Relaxed structures from a DFT study of the reaction Si-CH3 + HF → Si-F + CH4 of one molecule with one Si-CH3 bond in hydrogenated amorphous silicon carbide (SiC:H) with 42% H (modelled as Si40C44H60)

They can include metastable forms, forms that only their symmetry keeps from distorting, and reference structures, such as a clean host or a free molecule. Many lattices were held, and may come from another functional. Learned potentials proposed many of the starting structures, and made any amorphous part.

A cell of the film after the reaction, with the volatile product taken out (43 C, 1 F, 57 H and 40 Si atoms), relaxed in r2SCAN+rVV10:
141
Lattice="11.3069 0.6532 0.2007 0.643 11.8084 0.0345 0.1989 0.0314 11.1319" pbc="T T T"
C 4.044 2.922 0.445
Si 8.987 5.342 0.382
H 3.102 10.49 0.507
H 11.176 6.257 0.561
C 10.366 12.261 0.583
H 3.654 1.925 0.658
H 1.683 6.198 0.7
Si 9.137 2.226 0.836
C 7.216 2.351 0.804
Si 1.515 8.615 0.903
Si 5.731 5.519 0.975
H 5.441 6.985 0.975
C 10.909 9.361 1.084
Si 6.602 0.659 1.261
C 10.379 6.177 1.31
H 1.6 4.439 1.417
C 7.486 5.21 1.651
H 5.598 10.365 1.69
H 5.261 0.795 1.85
Si 4.006 4.124 1.862
C 8.239 8.33 1.883
Si 10.121 11.02 2.032
H 10.766 5.53 2.103
Si 10.127 7.911 2.066
H 3.025 1.117 2.258
Si 7.547 3.432 2.321
C 2.231 4.567 2.299
C 9.344 2.899 2.565
C 2.205 8.602 2.632
C 8.268 11.499 2.566
H 10.13 3.651 2.651
H 2.11 5.574 2.698
Si 7.608 6.733 2.712
C 5.672 10.058 2.744
H 2.848 7.732 2.82
H 5.075 9.145 2.796
H 2.811 9.5 2.804
Si 7.547 9.812 3.038
H 1.881 3.858 3.057
C 3.476 1.159 3.253
H 0.508 6.304 3.3
H 9.444 2.178 3.377
Si 4.654 2.667 3.492
H 5.367 5.98 3.513
C 6.573 2.575 3.625
H 8.724 6.513 3.681
H 5.469 7.723 3.684
C 6.05 6.806 3.759
C 11.061 7.701 3.803
Si 0.785 8.636 3.826
C 10.96 10.769 3.785
Si 4.883 11.356 3.888
H 2.647 1.358 3.956
H 11.569 11.66 4.03
Si 7.143 0.822 4.09
H 8.105 4.975 4.587
H 3.846 10.626 4.68
H 3.304 5.603 4.786
C 8.098 9.726 4.938
H 0.977 4.041 5.005
C 6.192 11.994 5.03
H 9.337 1.398 5.194
H 1.363 8.775 5.193
Si 9.7 10.768 5.245
C 4.543 3.228 5.273
Si 6.454 3.432 5.282
C 8.511 0.704 5.383
C 7.515 4.931 5.519
Si 6.649 6.582 5.501
Si 10.458 7.258 5.632
Si 3.29 4.489 5.784
H 1.639 2.719 5.947
C 1.546 3.815 5.918
Si 8.343 8.107 5.868
Si 4.997 1.591 6.093
Si 6.774 10.578 6.078
H 9.522 3.415 6.16
H 5.695 9.572 6.324
H 11.529 7.986 6.357
H 5.532 6.658 6.476
C 6.611 2.221 6.671
Si 8.866 4.604 6.782
H 10.99 9.6 7.04
C 10.269 10.419 7.028
H 0.815 11.825 7.043
Si 7.841 0.926 7.142
F 3.846 1.057 7.093
H 3.67 5.128 7.066
C 10.231 5.891 7.089
H 11.145 2.608 7.338
Si 0.474 4.245 7.416
H 2.707 8.108 7.487
C 8.41 8.224 7.74
C 7.482 11.229 7.719
H 5.511 4.361 7.839
Si 11.102 11.751 8.045
Si 6.47 3.258 8.102
C 11.141 3.244 8.226
H 7.436 7.994 8.185
Si 8.801 9.939 8.163
H 11.548 8.518 8.259
C 8.111 4.094 8.415
H 6.577 6.35 8.362
H 3.225 10.753 8.492
Si 9.717 7.093 8.581
C 2.816 8.021 8.58
C 9.053 1.085 8.72
H 0.595 2.154 8.69
H 2.536 4.386 8.763
C 1.575 4.914 8.846
H 3.875 7.788 8.769
H 4.657 2.244 9.054
Si 9.497 3 9.097
C 11.271 7.985 9.183
Si 6.518 12.006 9.243
C 5.721 2.063 9.279
Si 7.348 5.559 9.345
Si 2.43 9.76 9.258
H 5.169 11.393 9.326
Si 1.683 6.725 9.356
C 11.925 10.883 9.454
H 1.087 4.482 9.741
H 5.071 4.979 9.913
C 9.187 9.858 10.004
C 8.681 6.616 10.163
H 0.921 0.87 10.332
Si 10.919 9.46 10.261
Si 9.227 11.725 10.343
C 6.029 4.816 10.429
H 3.661 3.346 10.728
H 6.772 8.62 10.724
Si 0.969 11.351 10.695
C 7.408 11.652 10.824
Si 5.983 2.959 10.859
C 9.847 3.651 10.853
H 10.943 3.759 10.919
Si 8.226 8.413 10.994
H 7.225 10.597 11.024
C 2.397 10.158 11.139
C 2.188 7.026 11.157
H 3.293 7.018 11.172

A cell of the film after the reaction, with the volatile product taken out (43 C, 1 F, 57 H and 40 Si atoms), relaxed in r2SCAN+rVV10:
141
Lattice="11.3069 0.6532 0.2007 0.643 11.8084 0.0345 0.1989 0.0314 11.1319" pbc="T T T"
H 3.136 6.946 0.085
C 2.031 6.952 0.072
Si 9.031 5.297 0.429
C 4.083 2.882 0.494
H 11.222 6.211 0.614
H 3.142 10.448 0.556
C 10.406 12.217 0.631
H 3.689 1.886 0.705
H 1.728 6.154 0.748
Si 9.178 2.182 0.883
C 7.256 2.307 0.853
Si 5.774 5.475 1.024
H 5.486 6.941 1.024
Si 1.556 8.571 0.951
C 10.95 9.316 1.133
Si 6.643 0.615 1.31
C 10.421 6.132 1.359
H 1.642 4.41 1.476
C 7.53 5.165 1.698
H 5.631 10.305 1.742
H 5.301 0.75 1.899
Si 4.049 4.083 1.911
C 8.28 8.286 1.933
Si 10.168 7.866 2.115
Si 10.162 10.976 2.081
H 10.804 5.485 2.155
H 3.076 1.073 2.3
Si 7.589 3.387 2.369
C 2.278 4.533 2.355
C 9.385 2.854 2.612
C 8.309 11.455 2.614
H 10.172 3.605 2.7
C 2.246 8.56 2.68
H 2.164 5.538 2.758
Si 7.65 6.687 2.76
C 5.712 10.012 2.799
H 2.894 7.694 2.868
H 5.118 9.099 2.868
H 2.848 9.461 2.851
H 1.927 3.823 3.113
Si 7.588 9.769 3.089
C 3.518 1.117 3.299
H 0.548 6.259 3.349
H 9.486 2.13 3.422
Si 4.696 2.625 3.54
H 5.424 5.911 3.567
C 6.614 2.532 3.675
H 8.766 6.468 3.73
H 5.494 7.658 3.716
C 6.09 6.752 3.805
C 11.001 10.725 3.833
C 11.101 7.657 3.852
Si 0.826 8.592 3.875
Si 4.923 11.314 3.937
H 2.683 1.317 3.995
Si 7.183 0.779 4.14
H 11.61 11.616 4.078
H 8.142 4.934 4.639
H 3.884 10.587 4.728
H 3.361 5.57 4.849
H 1.02 4.064 5.048
C 8.139 9.684 4.987
C 6.232 11.951 5.08
H 9.378 1.356 5.244
H 1.404 8.73 5.241
C 4.583 3.184 5.322
Si 6.494 3.388 5.332
Si 9.741 10.725 5.294
C 8.552 0.661 5.432
Si 6.688 6.542 5.55
C 7.552 4.89 5.57
Si 10.498 7.215 5.681
Si 3.334 4.447 5.837
H 1.65 2.693 5.94
Si 8.384 8.065 5.916
C 1.58 3.791 5.953
Si 5.036 1.548 6.142
Si 6.815 10.535 6.127
H 9.56 3.373 6.205
H 11.573 7.939 6.405
H 5.736 9.529 6.373
H 5.57 6.623 6.525
C 6.651 2.177 6.72
Si 8.904 4.561 6.831
F 3.881 1.021 7.14
H 3.711 5.073 7.126
C 10.27 5.848 7.138
H 11.031 9.556 7.088
C 10.31 10.375 7.076
H 0.857 11.78 7.09
Si 7.882 0.882 7.19
H 11.184 2.565 7.378
Si 0.514 4.203 7.461
H 2.744 8.066 7.534
C 8.45 8.18 7.789
C 7.523 11.186 7.768
H 5.555 4.318 7.889
Si 11.144 11.707 8.093
Si 6.513 3.214 8.152
H 7.476 7.95 8.233
Si 8.842 9.896 8.212
C 11.185 3.199 8.268
H 11.587 8.476 8.307
H 6.62 6.304 8.408
C 8.154 4.049 8.464
H 3.266 10.709 8.541
Si 9.757 7.049 8.629
C 2.856 7.977 8.627
H 0.64 2.105 8.727
C 9.094 1.041 8.768
H 2.57 4.337 8.818
H 3.915 7.744 8.813
C 1.611 4.87 8.894
H 4.697 2.201 9.102
Si 9.541 2.955 9.144
C 11.312 7.941 9.23
C 5.761 2.019 9.328
Si 2.471 9.716 9.307
Si 6.558 11.963 9.292
Si 7.39 5.514 9.393
Si 1.723 6.681 9.403
H 5.209 11.35 9.373
C 11.966 10.838 9.502
H 1.116 4.443 9.787
H 5.112 4.937 9.961
C 9.228 9.815 10.053
C 8.722 6.572 10.211
Si 10.96 9.415 10.31
H 0.96 0.826 10.379
Si 9.268 11.681 10.391
C 6.071 4.773 10.477
Si 1.008 11.307 10.743
H 3.702 3.308 10.776
H 6.813 8.576 10.773
Si 6.022 2.916 10.908
C 9.891 3.606 10.9
C 7.449 11.609 10.872
H 10.988 3.711 10.969
Si 8.267 8.37 11.043
H 7.266 10.553 11.072
C 2.437 10.114 11.188

A cell of the film after the gas was taken out (44 C, 60 H and 40 Si atoms), relaxed in r2SCAN+rVV10:
144
Lattice="11.3069 0.6532 0.2007 0.643 11.8084 0.0345 0.1989 0.0314 11.1319" pbc="T T T"
Si 8.958 5.29 0.315
C 4.012 2.881 0.368
H 11.15 6.203 0.509
H 3.07 10.413 0.45
C 10.344 12.209 0.52
H 3.614 1.886 0.579
C 7.192 2.303 0.741
H 1.648 6.128 0.652
Si 9.114 2.177 0.767
Si 5.705 5.47 0.907
H 5.422 6.938 0.902
Si 1.475 8.546 0.852
C 10.873 9.304 1.025
Si 6.581 0.612 1.202
C 10.345 6.123 1.249
H 1.563 4.387 1.384
C 7.46 5.159 1.584
H 5.562 10.293 1.618
H 5.235 0.745 1.78
Si 3.979 4.079 1.787
C 8.204 8.279 1.819
H 10.724 5.476 2.046
Si 10.089 7.857 2.006
Si 10.091 10.969 1.971
H 3.029 1.08 2.165
Si 7.524 3.383 2.258
C 2.211 4.519 2.254
C 9.322 2.85 2.496
C 8.245 11.449 2.503
H 10.109 3.599 2.586
Si 7.575 6.681 2.646
C 2.17 8.539 2.579
H 2.094 5.526 2.654
H 2.777 9.437 2.743
C 5.641 10.009 2.677
H 2.811 7.669 2.773
H 5.047 9.096 2.754
H 1.875 3.81 3.02
Si 7.516 9.765 2.974
C 3.457 1.123 3.17
H 0.469 6.252 3.241
H 9.42 2.124 3.305
Si 4.636 2.633 3.419
H 5.348 5.904 3.452
C 6.55 2.526 3.56
H 8.691 6.465 3.616
H 5.42 7.651 3.604
C 6.015 6.744 3.69
C 11.022 7.649 3.744
C 10.928 10.717 3.725
H 2.608 1.325 3.848
Si 0.749 8.581 3.771
Si 4.861 11.32 3.811
Si 7.111 0.777 4.029
H 11.539 11.607 3.97
H 8.08 4.928 4.523
H 3.815 10.596 4.599
H 3.301 5.622 4.749
H 0.946 4.258 4.929
C 8.061 9.68 4.876
C 6.164 11.959 4.955
H 9.307 1.351 5.134
H 1.325 8.722 5.138
C 4.521 3.225 5.181
Si 6.418 3.383 5.217
Si 9.665 10.72 5.184
C 8.479 0.656 5.322
Si 6.615 6.528 5.434
C 7.486 4.881 5.452
Si 10.416 7.208 5.572
H 1.493 2.771 5.664
Si 3.269 4.476 5.71
C 1.49 3.862 5.797
Si 8.302 8.06 5.805
Si 4.901 1.554 6.035
Si 6.736 10.543 6.007
H 9.494 3.369 6.091
H 2.619 0.79 6.255
H 11.494 7.929 6.296
H 5.65 9.542 6.259
H 5.497 6.605 6.409
C 6.555 2.174 6.604
Si 8.83 4.553 6.716
C 3.407 0.994 6.992
H 3.634 5.074 7.017
C 10.188 5.843 7.031
H 10.95 9.54 6.976
C 10.235 10.365 6.964
H 0.792 11.759 6.98
Si 7.796 0.884 7.072
H 11.122 2.546 7.254
Si 0.438 4.201 7.336
H 2.669 8.029 7.439
H 4.198 11.875 7.579
H 3.019 1.752 7.681
C 8.371 8.175 7.678
C 7.447 11.182 7.656
H 5.473 4.307 7.793
Si 6.436 3.204 8.038
Si 11.072 11.691 7.981
C 11.12 3.188 8.138
H 7.398 7.946 8.124
Si 8.766 9.89 8.099
H 11.52 8.457 8.201
C 8.081 4.037 8.348
H 6.55 6.293 8.291
Si 9.678 7.042 8.517
C 2.778 7.936 8.531
H 3.21 10.636 8.468
H 0.569 2.1 8.609
C 9.027 1.033 8.651
H 2.496 4.323 8.697
H 3.837 7.703 8.721
C 1.532 4.845 8.782
H 4.632 2.191 9.013
Si 9.474 2.947 9.023
C 11.236 7.924 9.123
C 5.696 2.005 9.222
Si 2.389 9.666 9.219
Si 6.508 11.953 9.193
Si 7.318 5.503 9.277
Si 1.639 6.65 9.305
H 5.165 11.325 9.311
C 11.896 10.82 9.392
H 1.04 4.401 9.667
H 5.043 4.926 9.848
C 9.157 9.806 9.939
C 8.646 6.564 10.098
Si 10.885 9.399 10.201
H 0.908 0.8 10.263
Si 9.209 11.673 10.281
C 6.003 4.764 10.363
H 3.639 3.307 10.645
Si 0.943 11.287 10.633
H 6.739 8.573 10.658
Si 5.958 2.91 10.798
C 9.825 3.599 10.779
C 7.396 11.602 10.768
H 10.921 3.707 10.851
Si 8.191 8.362 10.931
H 7.209 10.547 10.97
H 3.252 6.949 11.116
C 2.147 6.956 11.105
C 2.36 10.085 11.089

A cell of the film with the gas or its products, at a minimum along the reaction's path (44 C, 1 F, 61 H and 40 Si atoms), relaxed in r2SCAN+rVV10:
146
Lattice="11.4474 0.0899 0.2457 0.0923 10.924 -0.1013 0.2457 -0.1011 11.2469" pbc="T T T"
C 1.889 2.596 0.127
Si 3.013 1.075 0.315
C 3.397 5.449 0.429
H 6.257 9.463 0.39
C 2.075 10.504 0.574
H 2.706 9.609 0.67
Si 5.162 5.913 0.939
H 5.289 0.536 1.04
C 10.543 2.134 1.031
H 7.324 2.788 1.044
C 9.454 5.088 0.994
C 8.606 8.133 0.993
Si 10.465 8.748 1.032
H 10.464 5.475 1.186
H 4.963 7.35 1.152
H 2.897 5.357 1.402
C 4.44 1.023 1.539
H 11.274 7.577 1.462
Si 9.493 0.631 1.551
Si 0.67 2.764 1.596
H 5.374 3.719 1.754
H 4.782 1.981 1.929
H 9.009 4.886 1.982
H 0.567 4.17 2.065
Si 1.075 10.742 2.099
H 1.826 7.346 2.185
H 7.076 10.033 2.188
C 10.762 10.222 2.214
C 5.574 4.652 2.306
H 3.336 8.285 2.284
H 4.173 0.386 2.392
H 7.196 1.127 2.418
H 6.661 4.65 2.471
H 5.435 8.16 2.634
Si 7.702 8.789 2.676
C 8.202 1.194 2.847
H 6.438 6.745 2.807
C 2.727 7.53 2.777
C 1.196 1.543 2.866
H 3.289 6.609 2.872
H 8.423 2.261 2.969
H 2.263 1.658 3.098
C 6.252 7.737 3.22
F 1.832 9.904 3.256
H 10.756 7.976 3.534
H 8.596 6.231 3.633
H 3.3 4.936 3.724
H 0.672 1.668 3.815
H 2.465 7.882 3.766
Si 10.456 9.375 3.898
H 4.448 1.984 3.97
Si 4.702 4.505 3.963
H 7.855 3.576 4.055
H 10.585 4.421 4.132
H 0.735 6.921 4.118
C 8.645 9.42 4.216
Si 8.243 0.448 4.593
H 10.521 1.494 4.599
H 5.042 9.928 4.631
C 4.583 2.77 4.718
C 8.711 6.304 4.723
Si 5.538 7.399 4.928
C 7.684 3.544 5.136
C 0.369 6.564 5.076
H 4.149 7.907 5.072
Si 10.407 5.478 5.185
H 0.918 9.944 5.19
C 5.544 5.58 5.254
C 9.798 1.383 5.41
H 1.994 2.121 5.428
Si 8.4 7.999 5.49
Si 7.372 5.306 5.589
H 1.169 5.996 5.556
C 11.33 9.7 5.574
Si 6.155 2.533 5.67
H 2.662 5.14 5.701
C 6.72 0.741 5.793
Si 5.824 10.021 5.899
Si 3.2 2.724 6.052
Si 9.185 3.038 6.131
C 6.644 8.248 6.164
H 8.176 9.981 6.312
C 3.036 4.518 6.516
Si 11.316 8.047 6.489
Si 10.285 0.051 6.662
C 10.223 4.585 6.829
Si 4.784 5.008 6.899
C 9.542 7.768 7.004
C 8.719 10.421 7.134
H 0.829 2.795 7.307
C 5.732 3.398 7.337
H 2.405 4.665 7.391
H 4.278 8.912 7.35
C 4.794 9.874 7.434
Si 7.518 0.93 7.496
C 7.587 5.698 7.472
H 1.651 6.952 7.556
H 4.028 10.627 7.568
C 8.447 2.543 7.692
C 3.402 1.887 7.773
Si 9.339 6.075 7.805
C 0.929 7.749 7.776
H 2.882 0.932 7.856
Si 6.55 7.286 7.859
H 3.983 7.062 8.022
H 1.526 8.652 7.962
Si 7.283 3.97 8.149
Si 11.43 3.955 8.131
C 4.88 6.44 8.143
Si 8.855 8.998 8.242
H 0.385 0.66 8.28
H 2.75 2.57 8.346
H 0.823 5.002 8.317
C 10.794 0.432 8.418
Si 5.08 2.205 8.636
Si 9.66 1.873 8.905
C 6.433 0.818 9.029
Si 5.861 9.972 8.978
C 7.243 8.626 9.147
H 2.142 10.128 9.104
H 4.825 6.039 9.164
H 2.724 4.318 9.384
C 10.807 3.09 9.743
C 9.899 6.374 9.654
Si 11.553 7.449 9.678
Si 10.177 10.122 9.681
H 10.396 5.42 9.903
H 4.958 9.707 10.129
H 3.805 0.743 10.204
H 6.602 6.402 10.204
H 1.058 6.505 10.206
Si 7.934 1.198 10.267
C 5.022 3.128 10.282
Si 1.282 10.318 10.303
Si 6.767 3.98 10.365
Si 0.525 1.791 10.507
C 11.404 9.087 10.594
Si 3.313 3.837 10.66
H 5.198 2.338 11.022
C 6.912 5.737 11.023
Si 7.836 9.124 11.032
C 8.917 10.72 11.051
H 3.171 6.218 11.202
C 7.922 2.799 11.256
Si 8.751 6.325 11.329
Si 9.762 3.331 11.374

A cell of the film after the reaction, with the volatile product taken out (43 C, 1 F, 57 H and 40 Si atoms), relaxed in r2SCAN+rVV10:
141
Lattice="11.4474 0.0899 0.2457 0.0923 10.924 -0.1013 0.2457 -0.1011 11.2469" pbc="T T T"
C 1.92 2.53 0.211
Si 3.052 1.009 0.314
H 6.27 9.455 0.382
C 3.37 5.462 0.486
H 2.781 9.51 0.524
C 2.139 10.404 0.506
H 5.362 0.546 1.011
C 9.474 5.101 1.016
Si 5.136 5.928 0.982
C 8.612 8.137 0.983
Si 10.466 8.723 1.006
C 10.577 2.112 1.072
H 7.339 2.798 1.056
H 10.479 5.498 1.214
H 4.855 7.347 1.254
H 11.294 7.562 1.437
Si 9.516 0.613 1.548
C 4.491 0.972 1.525
H 2.868 5.474 1.467
Si 0.728 2.578 1.713
H 5.344 3.724 1.797
H 4.784 1.936 1.942
H 9.02 4.907 2.002
Si 1.141 10.495 2.047
H 7.1 10.057 2.162
C 10.771 10.18 2.177
H 0.673 3.923 2.343
C 5.568 4.663 2.328
H 4.264 0.297 2.361
H 7.224 1.138 2.408
H 6.655 4.645 2.485
H 5.449 8.205 2.627
Si 7.717 8.816 2.665
C 8.228 1.206 2.839
H 6.443 6.781 2.789
C 1.284 1.246 2.912
H 8.456 2.273 2.945
F 1.787 9.345 3.003
H 2.348 1.414 3.132
C 6.265 7.772 3.209
H 10.713 7.962 3.546
H 8.596 6.255 3.635
H 3.329 5.149 3.735
H 0.765 1.331 3.87
Si 10.456 9.377 3.878
H 4.42 2.067 3.973
Si 4.692 4.587 3.982
H 7.862 3.605 4.062
H 10.575 4.453 4.129
H 0.803 6.965 4.097
C 8.649 9.458 4.21
Si 8.255 0.486 4.591
H 10.528 1.567 4.591
H 5.042 9.976 4.635
C 4.56 2.845 4.73
C 8.719 6.339 4.724
Si 5.536 7.44 4.912
C 0.4 6.601 5.044
H 4.124 7.923 4.967
C 7.688 3.581 5.144
H 0.942 9.964 5.144
Si 10.424 5.518 5.174
C 5.559 5.63 5.272
C 9.811 1.431 5.405
H 1.975 2.208 5.438
H 1.18 6.027 5.548
Si 8.401 8.035 5.481
C 11.349 9.734 5.543
Si 7.383 5.344 5.597
Si 6.149 2.585 5.673
C 6.724 0.791 5.791
H 2.661 5.209 5.755
Si 5.83 10.067 5.899
Si 3.188 2.787 6.072
Si 9.193 3.08 6.138
C 6.639 8.291 6.155
H 8.186 10.027 6.295
Si 11.333 8.078 6.464
Si 10.306 0.089 6.645
C 3.044 4.576 6.556
C 10.244 4.625 6.83
Si 4.798 5.055 6.917
C 9.555 7.804 6.989
C 8.733 10.464 7.117
H 0.834 2.82 7.318
C 5.74 3.44 7.353
H 2.433 4.719 7.447
H 4.281 8.958 7.35
C 4.801 9.917 7.436
Si 7.531 0.975 7.495
C 7.598 5.735 7.477
H 1.652 6.958 7.529
H 4.04 10.674 7.578
C 8.464 2.587 7.707
C 3.402 1.932 7.784
Si 9.351 6.109 7.8
C 0.933 7.755 7.755
H 2.887 0.973 7.859
Si 6.561 7.326 7.857
H 3.997 7.106 8.037
H 1.537 8.652 7.954
Si 7.292 4.01 8.168
Si 11.441 3.978 8.15
C 4.894 6.485 8.159
Si 8.868 9.038 8.222
H 0.399 0.692 8.279
H 0.832 5.022 8.342
C 10.809 0.46 8.41
H 2.75 2.605 8.369
Si 5.083 2.246 8.65
Si 9.679 1.898 8.915
C 6.445 0.855 9.03
Si 5.878 10.008 8.974
H 2.115 10.149 9.037
C 7.261 8.66 9.133
H 4.843 6.086 9.18
H 2.675 4.274 9.489
C 9.899 6.383 9.653
Si 11.558 7.452 9.658
Si 10.188 10.142 9.67
C 10.837 3.094 9.777
H 10.391 5.425 9.895
H 4.984 9.729 10.127
H 3.832 0.746 10.189
H 6.597 6.429 10.231
H 1.07 6.513 10.179
Si 7.949 1.221 10.272
C 5.026 3.146 10.316
Si 1.295 10.304 10.268
Si 6.773 4.007 10.393
Si 0.553 1.783 10.548
C 11.405 9.086 10.571
Si 3.305 3.814 10.754
H 5.224 2.338 11.033
Si 7.849 9.134 11.019
C 8.928 10.732 11.046
C 6.896 5.77 11.059
H 3.173 6.204 11.184
C 7.947 2.82 11.272
Si 8.755 6.332 11.341
Si 9.799 3.335 11.415
